Crystal record: MgCd4Se3S2 (C2)

This crystal was modelled from MgCd4S5 (I-4; itself a constructed crystal) by replacing 60% of the S by Se in an ordered pattern.

Structure relaxed by HSE06 in our DFT code. Also run on that structure: G0W0@PBEsol (VASP). Relaxed separately: r2SCAN (our DFT code).

Computing times, on virtual CPUs of a shared AMD EPYC server
Method | k-points | One run
HSE06 (our DFT code) | 3×3×3 | 2.2 min on 2 CPUs
r2SCAN (our DFT code) | 5×5×5 | 3 min on 1 CPU
r2SCAN+D4 (VASP) | 5×5×5 | not given
DD-r2SCANH (our DFT code) | 3×3×3 | 1.7 min on 2 CPUs
G0W0@PBEsol (VASP) | 2×2×2 | not given
evGW0@PBEsol (VASP) | 2×2×2 | not given
One run is the wall time to compute the 10-atom cell from scratch, at fixed geometry with those k-points, plus any analysis of its bands, orbitals and charges, which differs between methods. One run of DD-r2SCANH (our DFT code) leaves out the run for its permittivity. Semilocal runs correct the energies, forces and stresses of HSE06 (our DFT code) for a coarse k-mesh, and a single run's time leaves them out.

The G0W0@PBEsol gap is rough, as its basis and k-mesh aren't fully converged. The formation energy's elemental references include the S8 molecule. The HSE06 k-mesh is coarse, which can put its gap about 0.05 eV off.

The crystal is monoclinic (C2). Its primitive cell in extended XYZ format, in Å:
10
Lattice="-4.7483 4.7433 2.9995 4.7483 -4.7433 2.9995 4.7336 4.7286 -2.9995" pbc="T T T"
Mg 0 0 5.877
Se -0.007 4.736 1.503
Se 2.895 5.626 -1.546
Se 1.839 -0.898 1.454
S 3.795 2.889 1.542
S 0.939 1.839 4.542
Cd 2.814 1.024 2.998
Cd -0.913 2.794 3.064
Cd 1.92 3.704 -0.002
Cd 5.646 1.934 0.065

Property | HSE06 | G0W0@PBEsol | r2SCAN
Band gap (eV) | 2.07 | 1.84 | 1.61
Formation energy (eV/atom) | −0.913 | n/a | −0.938
Volume per atom (Å³) | 26.94 | n/a | 26.83
Harmonic-mean electron mass (m_e) | n/a | n/a | 0.152
Harmonic-mean hole mass (m_e) | n/a | n/a | 0.40

In HSE06 the gap is direct. The self-consistent evGW0@PBEsol in the program VASP gives a band gap of 1.98 eV. vdW-DF3-opt2 typically makes a semiconductor's gap 1.2 eV too narrow. VdW-DF3-opt2 in the program Quantum ESPRESSO disagrees on the band gap, giving 0.92 eV. All-electron WC in the program FLEUR disagrees on the band gap, giving 0.96 eV.

At 0 K, HSE06 finds no imaginary vibration at the zone centre.